Relaxed structures from a DFT study of these cases:
- MoOF4 adsorbed on a full inhibitor layer of butanethiol (bound by BuSH → C4H9S* + ½ H2; 5.9 per nm²) on bare Mo(110)
- the reaction [C4H9S]* + MoOF4 → F* + [C4H9S]MoOF3* at a full inhibitor layer of butanethiol (bound by BuSH → C4H9S* + ½ H2; 5.9 per nm²) on bare Mo(110)
- the reaction MoOF4 → MoOF3* + F* at a full inhibitor layer of butanethiol (bound by BuSH → C4H9S* + ½ H2; 5.9 per nm²) on bare Mo(110)
- MoOF4 adsorbed on a full inhibitor layer of butanethiol (bound by BuSH → C4H9S* + ½ H2; 5.9 per nm²), less one molecule per cell, on bare Mo(110)
- the reaction [C4H9S]* + MoOF4 → F* + [C4H9S]MoOF3* at a full inhibitor layer of butanethiol (bound by BuSH → C4H9S* + ½ H2; 5.9 per nm²), less one molecule per cell, on bare Mo(110)
- the reaction MoOF4 → MoF4* + O* at a full inhibitor layer of butanethiol (bound by BuSH → C4H9S* + ½ H2; 5.9 per nm²), less one molecule per cell, on bare Mo(110)
- the reaction MoOF4 → MoOF4* (between the inhibitors) at a full inhibitor layer of butanethiol (bound by BuSH → C4H9S* + ½ H2; 5.9 per nm²), less one molecule per cell, on bare Mo(110)
- the reaction MoOF4 → MoOF3* + F* at a full inhibitor layer of butanethiol (bound by BuSH → C4H9S* + ½ H2; 5.9 per nm²), less one molecule per cell, on bare Mo(110)

They can include metastable forms and reference structures, such as a clean host or a free molecule. Learned potentials proposed many of the starting structures, and made any amorphous part.

A slab (C36F4H81Mo89OS9), relaxed in r2SCAN+rVV10 with the first 44 atoms held:
220
Lattice="12.9631 0 0 -6.1003 11.8623 0 0 0 30" pbc="T T F"
Mo 6.482 0 6
Mo 9.15 0.539 6
Mo 11.819 1.078 6
Mo 1.525 1.618 6
Mo 4.194 2.157 6
Mo 6.863 2.696 6
Mo 9.532 3.235 6
Mo -0.762 3.774 6
Mo 1.906 4.314 6
Mo 4.575 4.853 6
Mo 7.244 5.392 6
Mo -3.05 5.931 6
Mo -0.381 6.47 6
Mo 2.288 7.01 6
Mo 4.957 7.549 6
Mo 7.625 8.088 6
Mo -2.669 8.627 6
Mo 0 9.166 6
Mo 2.669 9.706 6
Mo 5.338 10.245 6
Mo -4.957 10.784 6
Mo -2.288 11.323 6
Mo 0 0 8.223
Mo 2.669 0.539 8.223
Mo 5.338 1.078 8.223
Mo 8.007 1.618 8.223
Mo 10.676 2.157 8.223
Mo 0.381 2.696 8.223
Mo 3.05 3.235 8.223
Mo 5.719 3.774 8.223
Mo 8.388 4.314 8.223
Mo -1.906 4.853 8.223
Mo 0.763 5.392 8.223
Mo 3.431 5.931 8.223
Mo 6.1 6.47 8.223
Mo 8.769 7.01 8.223
Mo -1.525 7.549 8.223
Mo 1.144 8.088 8.223
Mo 3.813 8.627 8.223
Mo 6.482 9.166 8.223
Mo -3.813 9.706 8.223
Mo -1.144 10.245 8.223
Mo 1.525 10.784 8.223
Mo 4.194 11.323 8.223
Mo 9.154 0.555 10.432
Mo 11.795 1.114 10.429
Mo 4.191 2.128 10.445
Mo 6.842 2.718 10.418
Mo 1.9 4.307 10.443
Mo 4.522 4.845 10.45
Mo 7.228 5.381 10.434
Mo 7.613 8.105 10.419
Mo -2.644 8.61 10.399
Mo 5.38 10.235 10.411
Mo -4.951 10.794 10.424
Mo -2.295 11.333 10.424
Mo 1.545 1.631 10.495
Mo 9.495 3.237 10.469
Mo -0.775 3.752 10.471
Mo 9.909 5.924 10.468
Mo -0.378 6.466 10.498
Mo 2.292 7.004 10.473
Mo 4.949 7.554 10.486
Mo 0.002 9.161 10.477
Mo 2.652 9.697 10.469
Mo 0.404 11.856 10.46
Mo 8.79 6.99 12.538
Mo -3.71 9.641 12.541
Mo 4.268 11.222 12.521
Mo 0.006 0.027 12.588
Mo 5.3 1.072 12.572
Mo 0.359 2.652 12.638
Mo 5.708 3.794 12.579
Mo -2.035 4.764 12.639
Mo 6.07 6.455 12.587
Mo 3.977 8.678 12.649
Mo -1.117 10.19 12.566
Mo 2.647 0.462 12.692
Mo 7.958 1.703 12.653
Mo 10.695 2.085 12.728
Mo 0.669 5.447 12.651
Mo 3.379 5.873 12.682
Mo 6.589 9.241 12.7
Mo 1.587 10.906 12.692
Mo 3.037 3.25 12.787
Mo 8.294 4.322 12.753
Mo -1.528 7.546 12.786
Mo 1.108 8.102 12.761
F 2.832 7.637 14.013
S 9.104 0.348 14.283
S -4.934 10.682 14.329
S 3.851 1.605 14.44
F -0.563 4.709 14.355
S 9.413 5.707 14.45
S 0.343 9.799 14.396
S 6.967 3.204 14.537
S 5.586 7.941 14.458
S 2.393 4.738 14.639
S -0.792 1.814 14.689
Mo 0.087 6.566 14.913
O -1.428 7.517 14.853
H -3.467 7.592 15.822
H 7.13 5.085 15.992
H 4.197 5.554 16.004
F 1.379 7.549 15.953
H 3.782 7.867 16.023
H -0.83 10.976 16.042
C 8.809 0.665 16.067
H 8.931 1.742 16.133
H -0.971 3.803 16.113
C 9.149 6.591 16.075
C 4.783 8.304 16.081
H 4.674 9.391 16.094
C -0.303 10.024 16.12
C -5.369 10.834 16.129
H 3.1 0.186 16.181
H 7.752 0.436 16.219
C 3.422 1.226 16.202
H 3.942 3.81 16.157
C 6.826 4.061 16.189
C 3.447 4.778 16.169
H 8.07 6.631 16.241
H -1.046 9.226 16.179
H 6.555 10.502 16.18
H 0.741 0.05 16.286
C -1.163 2.748 16.269
H 2.563 1.854 16.45
H 10.731 2.605 16.439
H 5.757 4.065 16.377
H 10.754 0.047 16.735
H 5.496 1.004 16.738
F -0.042 5.632 16.684
H -1.986 5.867 16.915
H 1.629 9.551 16.949
H -3.438 10.31 16.963
H -4.624 9.036 17.062
C -4.501 10.118 17.144
H 3.372 10.75 17.085
C 3.609 11.815 17.053
C 4.575 1.415 17.171
H 0.717 2.281 17.175
H 8.633 3.42 17.164
C -3.018 6.022 17.226
H 5.716 6.715 17.195
H 4.77 2.477 17.335
C 5.555 7.796 17.28
H 6.547 8.255 17.316
C 0.678 9.969 17.283
C -0.347 2.236 17.439
C 7.557 3.448 17.36
C 2.644 4.999 17.435
H 2.209 6 17.417
H 7.237 2.412 17.504
H 1.788 4.32 17.455
H 9.562 5.046 17.529
H -0.571 1.182 17.641
H 0.874 10.982 17.652
H -2.691 7.959 18.074
H 0.051 8.081 18.057
H -1.906 11.525 18.339
C 9.52 0.582 18.434
H 9.806 1.636 18.373
C -3.024 6.973 18.416
C 0.15 9.107 18.425
C 4.279 0.741 18.506
H -0.3 4.096 18.505
H 7.531 5.289 18.478
H 3.82 7.616 18.524
C -4.898 10.61 18.539
C 7.294 4.232 18.644
H 4.422 5.356 18.601
C 4.795 8.112 18.563
H 4.588 9.186 18.587
H -4.801 11.701 18.555
H 8.453 0.579 18.682
C -0.564 3.054 18.709
C 3.476 4.814 18.701
H -0.857 9.441 18.707
H 6.997 10.405 18.686
H 3.742 3.756 18.821
H 8.913 7.106 18.783
H 3.299 1.071 18.868
H 6.224 4.193 18.87
H 11.333 3.054 18.967
H 6.322 0.696 19.23
H -1.099 6.364 19.182
H 5.253 11.672 19.301
H 2.069 8.823 19.381
C -2.119 6.505 19.548
C 5.333 1.017 19.567
H 1.314 2.513 19.645
H 9.163 3.733 19.62
C 1.059 9.148 19.644
H -3.036 10.157 19.568
C 4.194 11.769 19.555
C -4.111 10.017 19.7
H 5.392 2.085 19.794
C 8.091 3.705 19.829
H 5.761 6.64 19.838
C 5.543 7.711 19.826
H -4.287 8.947 19.804
H 3.805 10.77 19.761
C 0.244 2.507 19.878
C 2.74 5.301 19.942
H 2.539 6.373 19.878
H 6.495 8.242 19.9
H 1.776 4.799 20.045
H -2.458 5.552 19.96
H 1.133 10.162 20.049
H -0.037 1.476 20.107
H 7.827 2.668 20.051
H -2.094 7.232 20.364
H 0.695 8.495 20.44
H 5.113 0.488 20.496
H 10.227 0.485 20.479
H -4.395 10.496 20.64
H 7.911 4.299 20.727
H 4.963 7.942 20.722
H 0.101 3.101 20.783
H 3.315 5.12 20.853

A slab (C32FH72Mo88S8), relaxed in r2SCAN+rVV10 with the first 44 atoms held:
201
Lattice="12.9631 0 0 -6.1003 11.8623 0 0 0 30" pbc="T T F"
Mo 6.482 0 6
Mo 9.15 0.539 6
Mo 11.819 1.078 6
Mo 1.525 1.618 6
Mo 4.194 2.157 6
Mo 6.863 2.696 6
Mo 9.532 3.235 6
Mo -0.762 3.774 6
Mo 1.906 4.314 6
Mo 4.575 4.853 6
Mo 7.244 5.392 6
Mo -3.05 5.931 6
Mo -0.381 6.47 6
Mo 2.288 7.01 6
Mo 4.957 7.549 6
Mo 7.625 8.088 6
Mo -2.669 8.627 6
Mo 0 9.166 6
Mo 2.669 9.706 6
Mo 5.338 10.245 6
Mo -4.957 10.784 6
Mo -2.288 11.323 6
Mo 0 0 8.223
Mo 2.669 0.539 8.223
Mo 5.338 1.078 8.223
Mo 8.007 1.618 8.223
Mo 10.676 2.157 8.223
Mo 0.381 2.696 8.223
Mo 3.05 3.235 8.223
Mo 5.719 3.774 8.223
Mo 8.388 4.314 8.223
Mo -1.906 4.853 8.223
Mo 0.763 5.392 8.223
Mo 3.431 5.931 8.223
Mo 6.1 6.47 8.223
Mo 8.769 7.01 8.223
Mo -1.525 7.549 8.223
Mo 1.144 8.088 8.223
Mo 3.813 8.627 8.223
Mo 6.482 9.166 8.223
Mo -3.813 9.706 8.223
Mo -1.144 10.245 8.223
Mo 1.525 10.784 8.223
Mo 4.194 11.323 8.223
Mo 11.788 1.102 10.442
Mo 6.842 2.73 10.435
Mo -0.782 3.749 10.446
Mo 1.884 4.317 10.417
Mo 2.316 7.006 10.431
Mo 7.607 8.1 10.43
Mo -2.646 8.606 10.436
Mo 5.345 10.224 10.449
Mo -4.955 10.788 10.43
Mo -2.294 11.343 10.428
Mo 0.404 11.851 10.434
Mo 9.141 0.539 10.463
Mo 1.541 1.618 10.46
Mo 4.185 2.163 10.464
Mo 9.518 3.228 10.465
Mo 4.546 4.851 10.456
Mo 7.237 5.384 10.465
Mo -3.043 5.925 10.471
Mo -0.375 6.474 10.469
Mo 4.967 7.56 10.501
Mo 0.006 9.169 10.456
Mo 2.645 9.698 10.469
Mo -0.006 0.01 12.538
Mo 0.726 5.323 12.54
Mo -3.765 9.677 12.549
Mo -1.147 10.264 12.544
Mo 5.338 1.092 12.573
Mo 7.98 1.602 12.569
Mo 0.378 2.714 12.627
Mo 3.061 3.261 12.647
Mo -1.933 4.836 12.599
Mo 3.34 5.832 12.597
Mo 6.09 6.466 12.613
Mo 8.789 6.997 12.568
Mo 1.173 8.013 12.634
Mo 4.191 11.245 12.593
Mo 2.643 0.486 12.714
Mo 10.688 2.131 12.737
Mo 5.76 3.794 12.687
Mo 8.36 4.321 12.699
Mo 3.904 8.627 12.694
Mo 6.568 9.252 12.729
Mo -1.472 7.563 12.764
Mo 1.517 10.765 12.755
F 2.737 7.42 14.121
S 9.066 0.5 14.391
S 3.908 1.761 14.383
S -2.846 6.327 14.439
S 0.035 9.231 14.363
S -4.94 10.819 14.355
S 5.473 8.046 14.492
S -0.716 2.223 14.732
S 7.085 3.683 14.72
H -0.762 4.579 15.272
H 1.623 3.543 15.466
H 7.189 5.94 15.645
C -0.48 3.689 15.841
H 9.149 2.257 15.946
H -2.808 8.174 15.928
C 6.893 4.967 16.042
H 1.075 5.9 15.998
H 4.753 9.772 15.967
H 3.967 0.199 16.146
C 9.039 1.185 16.123
C -2.989 7.113 16.123
H 3.709 8.342 16.057
C 4.747 8.684 16.077
C 3.758 1.271 16.156
H 3.419 5.157 16.233
C 0.197 9.013 16.195
C -5.312 11.069 16.164
H 0.783 0.295 16.269
C 0.966 3.791 16.311
H 5.825 5.007 16.279
H 0.77 8.092 16.325
H 6.622 10.725 16.282
H 2.717 1.435 16.443
H 8.924 6.997 16.402
H 8.028 1.006 16.496
H -0.822 8.851 16.549
H 11.079 0.709 16.55
H 1.873 10.301 16.571
H 5.745 1.843 16.722
H -1.175 3.577 16.679
H 0.311 11.107 16.67
C 1.332 5.19 16.796
H -1.028 6.599 16.809
C 0.84 10.177 16.916
H -3.334 10.588 16.881
H 4.545 3.095 16.964
H 8.779 4.549 16.968
C 10.11 0.675 17.058
C 4.717 2.018 17.058
H 1.163 3.051 17.099
C 2.811 5.337 17.126
H -4.513 9.318 17.133
C 7.717 4.538 17.243
C -2.057 6.549 17.171
C -4.378 10.404 17.154
H -2.269 5.487 17.331
C 5.467 8.207 17.319
H 6.532 8.452 17.253
H 3.823 11.493 17.329
H 5.404 7.116 17.379
H 7.484 3.494 17.482
H 3.039 6.343 17.49
H 0.724 5.459 17.667
H 3.119 4.626 17.899
H 10.284 2.594 18.001
C 10.164 1.549 18.312
H 7.717 6.439 18.263
H -2.037 8.372 18.312
C 0.798 9.93 18.425
H 1.58 0.17 18.541
C 4.549 1.59 18.513
C 7.49 5.39 18.485
C -2.183 7.301 18.492
H 4.975 9.919 18.516
H 4.765 0.517 18.599
H 3.801 8.623 18.62
C 4.878 8.83 18.582
H 1.254 8.957 18.639
C -4.649 10.944 18.558
H 12.259 1.232 18.741
H 6.425 5.366 18.743
H -0.25 9.846 18.738
H 9.204 1.505 18.837
H 3.5 1.711 18.807
H 7.261 10.772 18.809
H -3.207 7.201 18.866
H 7.196 0.136 18.99
H 2.564 11.023 19.044
H 6.491 2.278 19.188
H -0.168 6.982 19.22
C 1.49 11.011 19.239
C 11.296 1.167 19.254
H 5.193 3.441 19.435
H 9.382 4.904 19.426
H -2.705 10.506 19.414
C 5.439 2.376 19.465
C -1.197 6.823 19.548
H 11.183 0.141 19.615
C -3.762 10.344 19.639
C 8.318 4.918 19.673
H -1.319 5.754 19.746
H -3.919 9.268 19.729
H 6.623 8.517 19.83
C 5.546 8.329 19.855
H 8.038 3.903 19.965
H 5.403 7.253 19.975
H 11.331 1.823 20.126
H 1.348 10.856 20.311
H 5.331 2.034 20.496
H 8.185 5.565 20.543
H -1.333 7.355 20.492
H -3.968 10.795 20.611
H 5.142 8.823 20.741

A molecule (C4F3H9MoOS), relaxed in r2SCAN+rVV10:
19
C4F3H9MoOS
C 0.304 0.374 2.66
C 0.913 0.086 1.296
C 0.097 -0.93 0.509
C 0.68 -1.294 -0.846
S 0.958 0.097 -2.004
H -0.709 0.77 2.555
H 0.246 -0.532 3.266
H 0.892 1.108 3.212
H 1.938 -0.284 1.412
H 0.984 1.013 0.719
H 0.025 -1.862 1.081
H -0.927 -0.568 0.388
H 0.044 -2.005 -1.377
H 1.675 -1.731 -0.738
Mo -1.142 1.048 -2.31
O -1.691 1.616 -0.843
F -1.834 -0.68 -2.215
F -2.293 1.322 -3.742
F -0.16 2.451 -3.023

A slab (C32F4H72Mo89OS8), relaxed in r2SCAN+rVV10 with the first 44 atoms held:
206
Lattice="12.9631 0 0 -6.1003 11.8623 0 0 0 30" pbc="T T F"
Mo 6.482 0 6
Mo 9.15 0.539 6
Mo 11.819 1.078 6
Mo 1.525 1.618 6
Mo 4.194 2.157 6
Mo 6.863 2.696 6
Mo 9.532 3.235 6
Mo -0.762 3.774 6
Mo 1.906 4.314 6
Mo 4.575 4.853 6
Mo 7.244 5.392 6
Mo -3.05 5.931 6
Mo -0.381 6.47 6
Mo 2.288 7.01 6
Mo 4.957 7.549 6
Mo 7.625 8.088 6
Mo -2.669 8.627 6
Mo 0 9.166 6
Mo 2.669 9.706 6
Mo 5.338 10.245 6
Mo -4.957 10.784 6
Mo -2.288 11.323 6
Mo 0 0 8.223
Mo 2.669 0.539 8.223
Mo 5.338 1.078 8.223
Mo 8.007 1.618 8.223
Mo 10.676 2.157 8.223
Mo 0.381 2.696 8.223
Mo 3.05 3.235 8.223
Mo 5.719 3.774 8.223
Mo 8.388 4.314 8.223
Mo -1.906 4.853 8.223
Mo 0.763 5.392 8.223
Mo 3.431 5.931 8.223
Mo 6.1 6.47 8.223
Mo 8.769 7.01 8.223
Mo -1.525 7.549 8.223
Mo 1.144 8.088 8.223
Mo 3.813 8.627 8.223
Mo 6.482 9.166 8.223
Mo -3.813 9.706 8.223
Mo -1.144 10.245 8.223
Mo 1.525 10.784 8.223
Mo 4.194 11.323 8.223
Mo 11.796 1.094 10.421
Mo -0.765 3.76 10.446
Mo 1.891 4.344 10.432
Mo 7.268 5.373 10.413
Mo 2.314 6.995 10.425
Mo 4.968 7.554 10.45
Mo 7.606 8.097 10.437
Mo -2.654 8.608 10.44
Mo 0.002 9.169 10.439
Mo 2.657 9.721 10.447
Mo 5.358 10.227 10.435
Mo -2.312 11.348 10.423
Mo 6.512 0.001 10.47
Mo 9.137 0.525 10.464
Mo 1.544 1.612 10.458
Mo 4.185 2.159 10.463
Mo 6.842 2.706 10.452
Mo 9.53 3.231 10.506
Mo 4.563 4.86 10.467
Mo -3.036 5.947 10.455
Mo -0.391 6.458 10.5
Mo -4.961 10.781 10.458
Mo -3.815 9.685 12.549
Mo -1.187 10.278 12.55
Mo 5.283 1.064 12.585
Mo 10.673 2.152 12.634
Mo 0.406 2.733 12.581
Mo 3.058 3.26 12.635
Mo 8.37 4.312 12.596
Mo 0.848 5.426 12.59
Mo 6.159 6.471 12.565
Mo 8.756 6.99 12.599
Mo 1.185 8.039 12.582
Mo 3.823 8.66 12.551
Mo 4.2 11.328 12.606
Mo 6.801 11.859 12.553
Mo 5.739 3.784 12.657
Mo 3.451 5.931 12.672
Mo -1.458 7.6 12.745
Mo 2.605 0.499 12.778
Mo 8 1.627 12.797
Mo -1.912 4.867 12.778
Mo 6.483 9.171 12.751
Mo 1.452 10.722 12.757
S 4.864 7.398 14.336
S 0.008 9.206 14.327
S -4.944 10.858 14.342
S 8.876 0.063 14.418
S 3.91 1.873 14.392
S -1.024 3.216 14.427
S -2.774 6.476 14.424
S 7.25 3.288 14.547
H 9.176 4.102 15.725
H 7.801 5.212 15.842
H 11.688 1.453 15.978
C 8.109 4.169 15.951
C -1.161 2.529 16.139
C 4.938 6.977 16.134
H 1.386 0.401 16.233
C 4.028 2.163 16.219
H 5.025 5.887 16.154
C -2.653 6.865 16.218
H 7.025 7.462 16.244
H 2.147 8.833 16.236
C 0.089 9.409 16.164
C -4.929 11.194 16.162
C 8.957 0.22 16.254
H 4.35 3.203 16.308
H -2.552 7.952 16.253
H 0.185 10.488 16.305
H 4.842 11.287 16.338
H 5.962 1.282 16.422
H 9.194 1.273 16.416
H 0.953 2.513 16.427
H -0.585 6.317 16.377
H -2.961 10.391 16.376
H 7.012 11.017 16.503
H 7.951 0.032 16.635
H 3.011 2.091 16.609
H 10.883 2.919 16.585
H 9.341 6.598 16.646
H 3.975 7.253 16.568
H -0.884 9.101 16.551
H 1.049 7.572 16.748
H 4.64 0.182 16.785
C 6.109 7.649 16.822
C 1.228 8.65 16.806
H 5.963 8.737 16.826
H 3.616 10.145 16.835
C 4.983 1.215 16.913
H -1.708 5.071 16.87
C -1.524 6.147 16.915
H -4.242 9.317 16.93
C -3.918 10.362 16.915
C 3.904 11.198 16.9
C 0.062 2.838 16.976
H 0.174 3.917 17.11
H 7.869 2.513 17.299
C 7.784 3.602 17.32
H 6.744 3.822 17.581
H 9.746 4.149 18.018
H -0.089 1.057 18.158
H 6.358 6.033 18.213
C 6.254 7.122 18.246
H 2.673 0.073 18.281
C -0.016 2.136 18.329
C 1.405 9.083 18.26
H 1.66 10.146 18.281
C -3.726 10.885 18.336
H 10.487 0.815 18.367
C 5.106 1.551 18.399
C 8.718 4.155 18.4
C -1.406 6.595 18.369
H -1.127 7.653 18.39
C 4.117 11.617 18.354
H 5.346 2.611 18.511
O 3.572 4.903 18.508
H 8.368 7.539 18.509
H 3.417 8.318 18.484
H 6.114 10.797 18.495
H 8.471 5.203 18.592
H -1.744 10.061 18.587
H 7.147 0.884 18.704
H 2.112 2.27 18.721
H 0.563 5.724 18.663
H -0.949 2.425 18.831
H -2.391 6.535 18.845
H 5.331 7.309 18.798
H 0.447 9 18.785
H 4.139 1.423 18.891
H -4.684 10.876 18.866
H 3.172 11.543 18.903
C 7.417 7.721 19.017
C 2.454 8.273 18.998
C 6.152 0.721 19.125
H 2.167 7.223 19.059
H 7.306 8.802 19.129
C -2.695 10.094 19.124
C 5.187 10.809 19.072
H -0.169 11.517 19.06
C 1.164 2.438 19.236
C -0.407 5.772 19.165
H 4.88 9.774 19.223
H -0.764 4.746 19.286
H -3.022 9.065 19.283
H 8.995 2.335 19.541
H 1.158 3.475 19.569
C 8.669 3.366 19.701
H 7.48 7.286 20.017
H 2.606 8.629 20.017
H 5.414 11.236 20.05
H 1.158 1.809 20.128
H 7.659 3.347 20.11
Mo 3.898 4.873 20.149
H -2.509 10.543 20.101
H 6.194 0.992 20.181
F 5.773 4.573 20.233
H -0.237 6.181 20.161
H 9.326 3.811 20.45
F 3.754 3.118 20.809
F 4.327 6.6 20.771
F 2.226 5.174 20.976

A slab (C32F4H72Mo89OS8, net moment 0.8 μB), relaxed in r2SCAN+rVV10 with the first 44 atoms held:
206
Lattice="12.9631 0 0 -6.1003 11.8623 0 0 0 30" pbc="T T F"
Mo 6.482 0 6
Mo 9.15 0.539 6
Mo 11.819 1.078 6
Mo 1.525 1.618 6
Mo 4.194 2.157 6
Mo 6.863 2.696 6
Mo 9.532 3.235 6
Mo -0.762 3.774 6
Mo 1.906 4.314 6
Mo 4.575 4.853 6
Mo 7.244 5.392 6
Mo -3.05 5.931 6
Mo -0.381 6.47 6
Mo 2.288 7.01 6
Mo 4.957 7.549 6
Mo 7.625 8.088 6
Mo -2.669 8.627 6
Mo 0 9.166 6
Mo 2.669 9.706 6
Mo 5.338 10.245 6
Mo -4.957 10.784 6
Mo -2.288 11.323 6
Mo 0 0 8.223
Mo 2.669 0.539 8.223
Mo 5.338 1.078 8.223
Mo 8.007 1.618 8.223
Mo 10.676 2.157 8.223
Mo 0.381 2.696 8.223
Mo 3.05 3.235 8.223
Mo 5.719 3.774 8.223
Mo 8.388 4.314 8.223
Mo -1.906 4.853 8.223
Mo 0.763 5.392 8.223
Mo 3.431 5.931 8.223
Mo 6.1 6.47 8.223
Mo 8.769 7.01 8.223
Mo -1.525 7.549 8.223
Mo 1.144 8.088 8.223
Mo 3.813 8.627 8.223
Mo 6.482 9.166 8.223
Mo -3.813 9.706 8.223
Mo -1.144 10.245 8.223
Mo 1.525 10.784 8.223
Mo 4.194 11.323 8.223
Mo 11.797 1.091 10.43
Mo 6.842 2.715 10.447
Mo 1.889 4.344 10.43
Mo 7.263 5.365 10.421
Mo 2.314 6.999 10.428
Mo 4.973 7.551 10.449
Mo 7.605 8.097 10.44
Mo -2.656 8.608 10.442
Mo 0.003 9.167 10.443
Mo 2.651 9.723 10.437
Mo 5.358 10.225 10.43
Mo -2.313 11.345 10.421
Mo 0.402 11.853 10.447
Mo 9.13 0.536 10.468
Mo 1.545 1.611 10.453
Mo 4.185 2.165 10.457
Mo 9.547 3.237 10.499
Mo -0.766 3.756 10.454
Mo 4.552 4.86 10.462
Mo -3.039 5.944 10.456
Mo -0.393 6.457 10.503
Mo -4.959 10.78 10.459
Mo 3.818 8.652 12.549
Mo -1.176 10.275 12.545
Mo 5.302 1.055 12.565
Mo 0.406 2.731 12.582
Mo 3.053 3.265 12.629
Mo 8.386 4.306 12.633
Mo 0.85 5.429 12.588
Mo 6.142 6.452 12.57
Mo 8.762 6.99 12.589
Mo 1.186 8.051 12.591
Mo -3.813 9.686 12.558
Mo 4.21 11.299 12.593
Mo 6.82 11.846 12.559
Mo 7.988 1.605 12.674
Mo 10.664 2.115 12.661
Mo 5.75 3.769 12.686
Mo 3.447 5.924 12.663
Mo -1.465 7.594 12.749
Mo 2.621 0.509 12.763
Mo -1.908 4.856 12.792
Mo 6.491 9.161 12.765
Mo 1.479 10.741 12.762
S 5.03 7.611 14.337
S 0.023 9.242 14.334
S 8.924 0.172 14.397
S 3.967 1.909 14.378
S -1.024 3.214 14.419
S -2.795 6.46 14.432
S -4.886 10.913 14.365
S 7.223 3.485 14.597
H 7.469 5.582 15.78
H 1.403 0.607 16.136
H 11.88 1.566 16.093
C 7.288 4.559 16.119
C 8.957 0.292 16.243
C 4.098 2.269 16.193
C -1.031 2.654 16.178
H 4.25 3.351 16.239
C -2.713 6.924 16.214
C 5.033 7.433 16.175
H -2.661 8.015 16.193
C 0.068 9.463 16.169
C -4.801 11.382 16.158
H 6.133 1.611 16.316
H 7.149 7.808 16.256
H 2.178 9.16 16.259
H 0.044 10.547 16.303
H -2.743 10.818 16.321
H 4.917 11.564 16.329
H 9.05 1.364 16.424
H 1.095 2.809 16.353
H 4.998 6.358 16.357
H -0.623 6.495 16.423
H 4.093 7.863 16.522
H 3.116 2.051 16.617
H 11.011 3.013 16.64
H 9.33 4.145 16.565
H 6.294 4.501 16.573
H 9.286 6.635 16.636
H -0.866 9.049 16.552
H 7.186 11.13 16.578
H 1.876 11.831 16.595
H 1.246 7.745 16.7
C 6.245 8.079 16.819
C 1.285 8.835 16.807
H 6.157 9.17 16.753
H 4.963 0.44 16.913
C 5.206 1.507 16.892
C 0.208 3.087 16.933
H 3.81 10.318 16.853
C -3.669 10.71 16.9
C 3.994 11.395 16.896
H 0.243 4.176 17.026
H -1.686 5.212 16.968
C -1.559 6.297 16.959
H -3.876 9.637 16.974
C 8.355 4.021 17.05
H 8.197 2.944 17.161
H 2.864 0.501 18.205
H 0.252 1.346 18.183
H 10.457 1.072 18.343
C 5.402 2.031 18.315
C 0.244 2.433 18.313
H 5.622 3.102 18.27
H 6.416 6.538 18.295
C 6.366 7.629 18.272
C 1.391 9.221 18.281
C -3.489 11.303 18.296
C 4.169 11.855 18.345
C 8.36 4.635 18.444
H 8.537 5.712 18.383
C -1.47 6.817 18.392
H -1.343 7.904 18.367
H 1.479 10.311 18.358
O 4.04 5.198 18.511
H 8.501 7.968 18.492
H 3.505 8.826 18.515
H 6.234 11.229 18.533
H 7.466 1.406 18.573
H 2.374 2.729 18.604
H 0.614 6.254 18.643
H -1.472 10.558 18.572
H -0.685 2.662 18.848
H 5.455 7.884 18.816
H 0.46 8.96 18.794
H -4.441 11.271 18.835
H 4.467 1.954 18.877
H 10.411 4.095 18.924
H 7.376 4.519 18.903
H -2.421 6.639 18.905
H 2.475 7.463 18.93
H 3.229 11.713 18.888
C 7.564 8.209 19.003
C 2.558 8.549 18.981
C 6.504 1.32 19.085
C 1.437 2.869 19.146
H 7.5 9.296 19.077
C -2.424 10.585 19.11
C 5.293 11.142 19.081
H 6.286 0.257 19.206
C -0.336 6.175 19.176
H 5.081 10.081 19.211
C 9.407 3.994 19.344
H -0.529 5.114 19.342
H -2.719 9.555 19.319
H 1.377 3.924 19.411
H 9.207 2.928 19.477
H 7.621 7.808 20.017
H 2.618 8.818 20.036
H 6.614 1.757 20.079
H 1.508 2.306 20.078
H -2.251 11.085 20.064
H 5.45 11.571 20.072
Mo 4.162 5.204 20.186
H -0.2 6.637 20.154
H 9.41 4.453 20.334
F 5.995 4.849 20.569
F 3.878 3.447 20.832
F 2.416 5.572 20.835
F 4.565 6.96 20.779
